Relaxed structures from a DFT study of atomic H adsorbed on Co/Si-terminated CoSi(100) precovered with 12.8 Si per nm²

They can include metastable forms and reference structures, such as a clean host or a free molecule. Learned potentials proposed many of the starting structures, and made any amorphous part.

A slab (Co64HSi84), relaxed in rev-vdW-DF2 with the first 64 atoms held:
149
Lattice="12.4992 0 0 0 12.4992 0 0 0 25" pbc="T T F"
Co 0 2.219 6
Co 6.25 2.219 6
Co 3.125 5.344 6
Co 9.374 5.344 6
Co 0 8.469 6
Co 6.25 8.469 6
Co 3.125 11.594 6
Co 9.374 11.594 6
Si 0.983 0 6.055
Si 7.232 0 6.055
Si 4.107 3.125 6.055
Si 10.357 3.125 6.055
Si 0.983 6.25 6.055
Si 7.232 6.25 6.055
Si 4.107 9.374 6.055
Si 10.357 9.374 6.055
Si 4.687 0.58 6.874
Si 10.937 0.58 6.874
Co 2.468 1.562 6.929
Co 8.718 1.562 6.929
Si 1.562 3.704 6.874
Si 7.812 3.704 6.874
Co 5.593 4.687 6.929
Co 11.842 4.687 6.929
Si 4.687 6.829 6.874
Si 10.937 6.829 6.874
Co 2.468 7.812 6.929
Co 8.718 7.812 6.929
Si 1.562 9.954 6.874
Si 7.812 9.954 6.874
Co 5.593 10.937 6.929
Co 11.842 10.937 6.929
Co 4.687 2.468 8.21
Co 10.937 2.468 8.21
Co 1.562 5.593 8.21
Co 7.812 5.593 8.21
Co 4.687 8.718 8.21
Co 10.937 8.718 8.21
Co 1.562 11.842 8.21
Co 7.812 11.842 8.21
Si 0.58 1.562 8.264
Si 6.829 1.562 8.264
Si 3.704 4.687 8.264
Si 9.954 4.687 8.264
Si 0.58 7.812 8.264
Si 6.829 7.812 8.264
Si 3.704 10.937 8.264
Si 9.954 10.937 8.264
Co 5.344 0 9.139
Co 11.594 0 9.139
Si 3.125 0.983 9.084
Si 9.374 0.983 9.084
Co 2.219 3.125 9.139
Co 8.469 3.125 9.139
Si 0 4.107 9.084
Si 6.25 4.107 9.084
Co 5.344 6.25 9.139
Co 11.594 6.25 9.139
Si 3.125 7.232 9.084
Si 9.374 7.232 9.084
Co 2.219 9.374 9.139
Co 8.469 9.374 9.139
Si 0 10.357 9.084
Si 6.25 10.357 9.084
Co 0.009 2.207 10.421
Co 6.244 2.217 10.408
Co 3.126 5.33 10.422
Co 9.383 5.345 10.43
Co 0.021 8.469 10.421
Co 6.254 8.471 10.406
Co 3.114 11.587 10.433
Co 9.391 11.596 10.438
Si 4.098 3.14 10.475
Si 10.364 3.14 10.481
Si 0.985 6.242 10.488
Si 7.245 6.243 10.492
Si 4.1 9.394 10.471
Si 10.37 9.397 10.493
Si 0.971 12.475 10.517
Si 7.244 12.491 10.491
Si 4.683 0.567 11.267
Si 10.947 0.57 11.318
Co 8.731 1.575 11.319
Si 1.568 3.694 11.292
Si 7.804 3.736 11.278
Co 5.605 4.69 11.347
Si 4.692 6.808 11.262
Si 10.947 6.822 11.3
Co 2.473 7.79 11.33
Co 8.736 7.817 11.317
Si 1.578 9.939 11.312
Si 7.813 9.983 11.282
Co 5.6 10.944 11.345
Co 2.449 1.541 11.355
Co 11.837 4.71 11.355
Co 11.836 10.946 11.421
Si 6.832 1.592 12.648
Co 4.672 2.434 12.597
Co 10.943 2.465 12.615
Co 4.702 8.674 12.569
Co 10.964 8.676 12.604
Co 1.591 5.558 12.657
Co 7.889 5.607 12.705
Si 6.851 7.839 12.654
Co 1.554 11.775 12.724
Co 7.867 11.858 12.695
Si 0.564 1.563 12.761
Si 3.739 4.66 12.831
Si 0.596 7.812 12.757
Si 3.744 10.91 12.836
Si 10.002 4.676 12.851
Si 9.996 10.943 12.9
Co 5.392 0.012 13.525
Si 3.152 0.844 13.456
Si 9.366 1.004 13.483
Co 2.167 3.051 13.53
Co 8.372 3.126 13.468
Si 6.19 4.017 13.535
Si 12.497 3.993 13.462
Co 5.402 6.26 13.527
Si 3.177 7.092 13.45
Si 9.389 7.245 13.482
Co 2.266 9.27 13.505
Co 8.389 9.376 13.47
Si 6.195 10.261 13.533
Si 12.488 10.171 13.589
Co 11.584 0.042 13.753
Co 11.629 6.207 13.75
Si 4.956 1.882 14.933
Si 1.208 6.177 14.928
Si 4.953 8.162 14.914
Si 7.105 0.061 14.975
Si 7.112 6.317 14.977
Si 1.161 12.482 14.959
Si 8.483 4.408 15.288
Si 8.462 10.645 15.305
Si 1.652 10.143 15.519
Si 10.804 1.285 15.589
Si 8.458 1.974 15.61
Si 1.479 3.838 15.582
Si 10.805 7.453 15.617
Si 8.484 8.215 15.6
Si 2.638 1.8 15.682
Si 10.727 5.118 15.676
Si 2.648 8.017 15.699
Si 10.661 11.454 15.7
Si 11.932 9.537 15.962
Si 11.892 3.228 16.477
H 11.838 3.113 17.975

A slab (Co64HSi84), relaxed in rev-vdW-DF2 with the first 64 atoms held:
149
Lattice="12.4992 0 0 0 12.4992 0 0 0 25" pbc="T T F"
Co 0 2.219 6
Co 6.25 2.219 6
Co 3.125 5.344 6
Co 9.374 5.344 6
Co 0 8.469 6
Co 6.25 8.469 6
Co 3.125 11.594 6
Co 9.374 11.594 6
Si 0.983 0 6.055
Si 7.232 0 6.055
Si 4.107 3.125 6.055
Si 10.357 3.125 6.055
Si 0.983 6.25 6.055
Si 7.232 6.25 6.055
Si 4.107 9.374 6.055
Si 10.357 9.374 6.055
Si 4.687 0.58 6.874
Si 10.937 0.58 6.874
Co 2.468 1.562 6.929
Co 8.718 1.562 6.929
Si 1.562 3.704 6.874
Si 7.812 3.704 6.874
Co 5.593 4.687 6.929
Co 11.842 4.687 6.929
Si 4.687 6.829 6.874
Si 10.937 6.829 6.874
Co 2.468 7.812 6.929
Co 8.718 7.812 6.929
Si 1.562 9.954 6.874
Si 7.812 9.954 6.874
Co 5.593 10.937 6.929
Co 11.842 10.937 6.929
Co 4.687 2.468 8.21
Co 10.937 2.468 8.21
Co 1.562 5.593 8.21
Co 7.812 5.593 8.21
Co 4.687 8.718 8.21
Co 10.937 8.718 8.21
Co 1.562 11.842 8.21
Co 7.812 11.842 8.21
Si 0.58 1.562 8.264
Si 6.829 1.562 8.264
Si 3.704 4.687 8.264
Si 9.954 4.687 8.264
Si 0.58 7.812 8.264
Si 6.829 7.812 8.264
Si 3.704 10.937 8.264
Si 9.954 10.937 8.264
Co 5.344 0 9.139
Co 11.594 0 9.139
Si 3.125 0.983 9.084
Si 9.374 0.983 9.084
Co 2.219 3.125 9.139
Co 8.469 3.125 9.139
Si 0 4.107 9.084
Si 6.25 4.107 9.084
Co 5.344 6.25 9.139
Co 11.594 6.25 9.139
Si 3.125 7.232 9.084
Si 9.374 7.232 9.084
Co 2.219 9.374 9.139
Co 8.469 9.374 9.139
Si 0 10.357 9.084
Si 6.25 10.357 9.084
Co 0.024 2.224 10.411
Co 6.251 2.223 10.405
Co 3.117 5.336 10.427
Co 9.387 5.354 10.432
Co 0.009 8.461 10.423
Co 6.246 8.473 10.411
Co 3.121 11.577 10.425
Co 9.39 11.592 10.436
Si 4.102 3.142 10.474
Si 10.367 3.152 10.477
Si 0.972 6.233 10.514
Si 7.241 6.246 10.491
Si 4.094 9.387 10.477
Si 10.363 9.392 10.495
Si 0.981 12.479 10.497
Si 7.245 12.492 10.49
Si 4.693 0.559 11.26
Si 10.957 0.575 11.298
Co 2.477 1.536 11.322
Co 8.733 1.562 11.312
Si 1.582 3.695 11.303
Si 7.816 3.724 11.282
Co 5.601 4.692 11.345
Si 4.683 6.812 11.267
Si 10.945 6.82 11.318
Co 2.453 7.786 11.348
Co 8.72 7.826 11.326
Si 1.567 9.928 11.311
Si 7.811 9.985 11.29
Co 5.597 10.937 11.345
Co 11.836 4.707 11.397
Co 11.848 10.939 11.379
Co 4.707 2.423 12.581
Co 10.961 2.477 12.569
Co 4.684 8.675 12.591
Co 10.936 8.688 12.612
Si 0.6 1.594 12.717
Si 6.856 1.577 12.661
Co 1.564 5.533 12.708
Co 7.867 5.599 12.683
Si 6.84 7.846 12.669
Co 1.576 11.78 12.674
Co 7.87 11.864 12.686
Si 3.746 4.66 12.837
Si 0.565 7.835 12.784
Si 3.733 10.897 12.841
Si 9.989 4.687 12.882
Si 9.994 10.946 12.88
Si 3.163 0.834 13.432
Si 9.441 0.972 13.469
Co 2.266 3.026 13.494
Co 8.396 3.106 13.47
Si 6.209 4.005 13.519
Co 5.392 6.25 13.521
Si 3.151 7.093 13.46
Si 9.364 7.239 13.488
Co 2.212 9.282 13.536
Co 8.387 9.394 13.506
Si 6.195 10.266 13.528
Co 5.391 12.49 13.509
Co 11.657 0.036 13.57
Si 12.492 3.934 13.553
Si 12.431 10.249 13.583
Co 11.586 6.248 13.759
Si 4.934 1.859 14.924
Si 4.924 8.117 14.936
Si 1.094 12.45 14.912
Si 7.082 0.041 14.981
Si 1.156 6.184 14.952
Si 7.101 6.263 14.969
Si 8.472 4.351 15.319
Si 8.412 10.608 15.396
Si 1.568 3.826 15.53
Si 10.834 0.901 15.565
Si 8.526 1.905 15.58
Si 10.782 7.482 15.613
Si 8.438 8.172 15.609
Si 1.551 10.122 15.56
Si 2.613 1.733 15.672
Si 10.678 5.14 15.7
Si 2.61 8.017 15.708
Si 11.839 3.126 15.834
Si 11.795 9.617 15.892
Si 10.347 11.312 16.62
H 9.986 11.255 18.08

A slab (Co64HSi84), relaxed in rev-vdW-DF2 with the first 64 atoms held:
149
Lattice="12.4992 0 0 0 12.4992 0 0 0 25" pbc="T T F"
Co 0 2.219 6
Co 6.25 2.219 6
Co 3.125 5.344 6
Co 9.374 5.344 6
Co 0 8.469 6
Co 6.25 8.469 6
Co 3.125 11.594 6
Co 9.374 11.594 6
Si 0.983 0 6.055
Si 7.232 0 6.055
Si 4.107 3.125 6.055
Si 10.357 3.125 6.055
Si 0.983 6.25 6.055
Si 7.232 6.25 6.055
Si 4.107 9.374 6.055
Si 10.357 9.374 6.055
Si 4.687 0.58 6.874
Si 10.937 0.58 6.874
Co 2.468 1.562 6.929
Co 8.718 1.562 6.929
Si 1.562 3.704 6.874
Si 7.812 3.704 6.874
Co 5.593 4.687 6.929
Co 11.842 4.687 6.929
Si 4.687 6.829 6.874
Si 10.937 6.829 6.874
Co 2.468 7.812 6.929
Co 8.718 7.812 6.929
Si 1.562 9.954 6.874
Si 7.812 9.954 6.874
Co 5.593 10.937 6.929
Co 11.842 10.937 6.929
Co 4.687 2.468 8.21
Co 10.937 2.468 8.21
Co 1.562 5.593 8.21
Co 7.812 5.593 8.21
Co 4.687 8.718 8.21
Co 10.937 8.718 8.21
Co 1.562 11.842 8.21
Co 7.812 11.842 8.21
Si 0.58 1.562 8.264
Si 6.829 1.562 8.264
Si 3.704 4.687 8.264
Si 9.954 4.687 8.264
Si 0.58 7.812 8.264
Si 6.829 7.812 8.264
Si 3.704 10.937 8.264
Si 9.954 10.937 8.264
Co 5.344 0 9.139
Co 11.594 0 9.139
Si 3.125 0.983 9.084
Si 9.374 0.983 9.084
Co 2.219 3.125 9.139
Co 8.469 3.125 9.139
Si 0 4.107 9.084
Si 6.25 4.107 9.084
Co 5.344 6.25 9.139
Co 11.594 6.25 9.139
Si 3.125 7.232 9.084
Si 9.374 7.232 9.084
Co 2.219 9.374 9.139
Co 8.469 9.374 9.139
Si 0 10.357 9.084
Si 6.25 10.357 9.084
Co 0 2.206 10.434
Co 6.245 2.218 10.41
Co 3.122 5.327 10.424
Co 9.389 5.344 10.435
Co 0.021 8.469 10.421
Co 6.251 8.469 10.401
Co 3.117 11.586 10.43
Co 9.39 11.597 10.443
Si 4.099 3.14 10.477
Si 10.361 3.139 10.489
Si 0.981 6.233 10.493
Si 7.246 6.245 10.489
Si 4.101 9.394 10.466
Si 10.37 9.393 10.492
Si 0.975 12.477 10.513
Si 7.24 12.496 10.485
Si 4.684 0.568 11.271
Si 10.948 0.579 11.314
Co 2.464 1.539 11.343
Co 8.734 1.582 11.319
Si 1.567 3.69 11.299
Si 7.805 3.74 11.278
Co 5.604 4.692 11.35
Si 4.691 6.806 11.26
Si 10.953 6.816 11.308
Co 2.471 7.785 11.325
Co 8.737 7.816 11.314
Si 1.587 9.94 11.307
Si 7.807 9.973 11.274
Co 5.595 10.943 11.341
Co 11.838 4.687 11.378
Co 11.84 10.954 11.416
Si 6.825 1.598 12.65
Co 4.676 2.442 12.604
Co 4.7 8.673 12.558
Co 10.967 8.681 12.605
Co 10.94 2.433 12.688
Co 1.579 5.549 12.671
Co 7.883 5.62 12.695
Si 6.851 7.845 12.654
Co 1.558 11.784 12.721
Co 7.836 11.841 12.67
Si 0.591 1.549 12.752
Si 3.735 4.661 12.832
Si 9.992 4.694 12.848
Si 0.603 7.801 12.75
Si 3.748 10.917 12.836
Si 9.982 10.943 12.839
Si 3.176 7.095 13.444
Co 5.393 0.015 13.531
Si 3.152 0.849 13.462
Si 9.288 0.942 13.459
Co 2.17 3.053 13.523
Co 8.372 3.132 13.467
Si 6.197 4.026 13.539
Si 12.473 3.977 13.53
Co 5.399 6.266 13.527
Si 9.389 7.253 13.486
Co 2.279 9.273 13.493
Co 8.39 9.386 13.462
Si 0.024 10.158 13.533
Si 6.188 10.259 13.541
Co 11.626 6.208 13.716
Co 11.575 0.057 13.812
Si 4.935 1.875 14.948
Si 1.208 6.201 14.938
Si 4.947 8.18 14.9
Si 7.124 0.072 14.98
Si 10.935 1.895 15.034
Si 7.118 6.309 14.969
Si 1.137 12.465 14.975
Si 8.494 4.404 15.309
Si 8.51 10.663 15.291
Si 1.59 10.116 15.511
Si 8.533 1.978 15.631
Si 1.44 3.862 15.566
Si 10.761 7.408 15.638
Si 8.465 8.226 15.588
Si 2.602 1.809 15.661
Si 10.781 5.088 15.662
Si 2.654 8.034 15.706
Si 10.683 11.539 15.719
Si 11.841 9.521 15.804
Si 11.92 3.287 16.705
H 10.667 12.262 17.045

A slab (Co64Si84), relaxed in rev-vdW-DF2 with the first 64 atoms held:
148
Lattice="12.4992 0 0 0 12.4992 0 0 0 25" pbc="T T F"
Co 0 2.219 6
Co 6.25 2.219 6
Co 3.125 5.344 6
Co 9.374 5.344 6
Co 0 8.469 6
Co 6.25 8.469 6
Co 3.125 11.594 6
Co 9.374 11.594 6
Si 0.983 0 6.055
Si 7.232 0 6.055
Si 4.107 3.125 6.055
Si 10.357 3.125 6.055
Si 0.983 6.25 6.055
Si 7.232 6.25 6.055
Si 4.107 9.374 6.055
Si 10.357 9.374 6.055
Si 4.687 0.58 6.874
Si 10.937 0.58 6.874
Co 2.468 1.562 6.929
Co 8.718 1.562 6.929
Si 1.562 3.704 6.874
Si 7.812 3.704 6.874
Co 5.593 4.687 6.929
Co 11.842 4.687 6.929
Si 4.687 6.829 6.874
Si 10.937 6.829 6.874
Co 2.468 7.812 6.929
Co 8.718 7.812 6.929
Si 1.562 9.954 6.874
Si 7.812 9.954 6.874
Co 5.593 10.937 6.929
Co 11.842 10.937 6.929
Co 4.687 2.468 8.21
Co 10.937 2.468 8.21
Co 1.562 5.593 8.21
Co 7.812 5.593 8.21
Co 4.687 8.718 8.21
Co 10.937 8.718 8.21
Co 1.562 11.842 8.21
Co 7.812 11.842 8.21
Si 0.58 1.562 8.264
Si 6.829 1.562 8.264
Si 3.704 4.687 8.264
Si 9.954 4.687 8.264
Si 0.58 7.812 8.264
Si 6.829 7.812 8.264
Si 3.704 10.937 8.264
Si 9.954 10.937 8.264
Co 5.344 0 9.139
Co 11.594 0 9.139
Si 3.125 0.983 9.084
Si 9.374 0.983 9.084
Co 2.219 3.125 9.139
Co 8.469 3.125 9.139
Si 0 4.107 9.084
Si 6.25 4.107 9.084
Co 5.344 6.25 9.139
Co 11.594 6.25 9.139
Si 3.125 7.232 9.084
Si 9.374 7.232 9.084
Co 2.219 9.374 9.139
Co 8.469 9.374 9.139
Si 0 10.357 9.084
Si 6.25 10.357 9.084
Co 0.014 2.211 10.42
Co 6.246 2.218 10.408
Co 3.118 5.329 10.428
Co 9.389 5.346 10.432
Co 0.022 8.468 10.418
Co 6.25 8.471 10.405
Co 3.116 11.582 10.43
Co 9.39 11.598 10.437
Si 4.096 3.14 10.476
Si 10.367 3.144 10.478
Si 0.978 6.231 10.502
Si 7.245 6.245 10.49
Si 4.099 9.392 10.472
Si 10.37 9.396 10.488
Si 0.973 12.476 10.514
Si 7.244 12.492 10.489
Si 4.683 0.565 11.265
Si 10.951 0.57 11.313
Co 2.458 1.534 11.343
Co 8.728 1.576 11.316
Si 1.567 3.69 11.306
Si 7.804 3.737 11.277
Co 5.601 4.692 11.348
Si 4.689 6.807 11.263
Si 10.951 6.819 11.307
Co 2.467 7.781 11.334
Co 8.733 7.818 11.314
Si 1.578 9.935 11.311
Si 7.812 9.982 11.281
Co 5.599 10.944 11.344
Co 11.842 4.702 11.374
Co 11.838 10.947 11.411
Co 4.683 2.433 12.592
Co 10.937 2.46 12.596
Co 4.697 8.672 12.57
Co 10.96 8.69 12.593
Si 6.837 1.588 12.65
Co 1.565 5.54 12.696
Co 7.882 5.612 12.695
Si 6.849 7.839 12.654
Co 1.557 11.776 12.716
Co 7.865 11.857 12.69
Si 0.569 1.577 12.758
Si 3.733 4.659 12.835
Si 0.59 7.815 12.758
Si 3.742 10.911 12.835
Si 9.998 4.683 12.857
Si 9.997 10.944 12.899
Co 5.394 0.008 13.524
Si 3.154 0.848 13.452
Si 9.368 0.999 13.476
Co 2.195 3.042 13.517
Co 8.374 3.126 13.464
Si 6.195 4.018 13.534
Co 5.401 6.259 13.528
Si 3.168 7.089 13.451
Si 9.392 7.252 13.484
Co 2.263 9.272 13.504
Co 8.384 9.38 13.467
Si 6.193 10.26 13.532
Si 12.45 3.956 13.551
Si 12.485 10.181 13.576
Co 11.595 0.046 13.746
Co 11.616 6.231 13.727
Si 4.947 1.882 14.927
Si 4.945 8.159 14.911
Si 1.172 12.473 14.95
Si 7.103 0.072 14.98
Si 1.192 6.182 14.954
Si 7.124 6.308 14.969
Si 8.498 4.395 15.298
Si 8.472 10.66 15.293
Si 1.619 10.129 15.522
Si 10.847 1.354 15.573
Si 8.484 1.972 15.601
Si 1.455 3.824 15.552
Si 10.767 5.077 15.64
Si 10.782 7.425 15.634
Si 8.475 8.22 15.597
Si 2.634 1.793 15.686
Si 2.644 8.02 15.704
Si 10.66 11.495 15.701
Si 11.891 9.537 15.931
Si 11.92 3.247 16.605
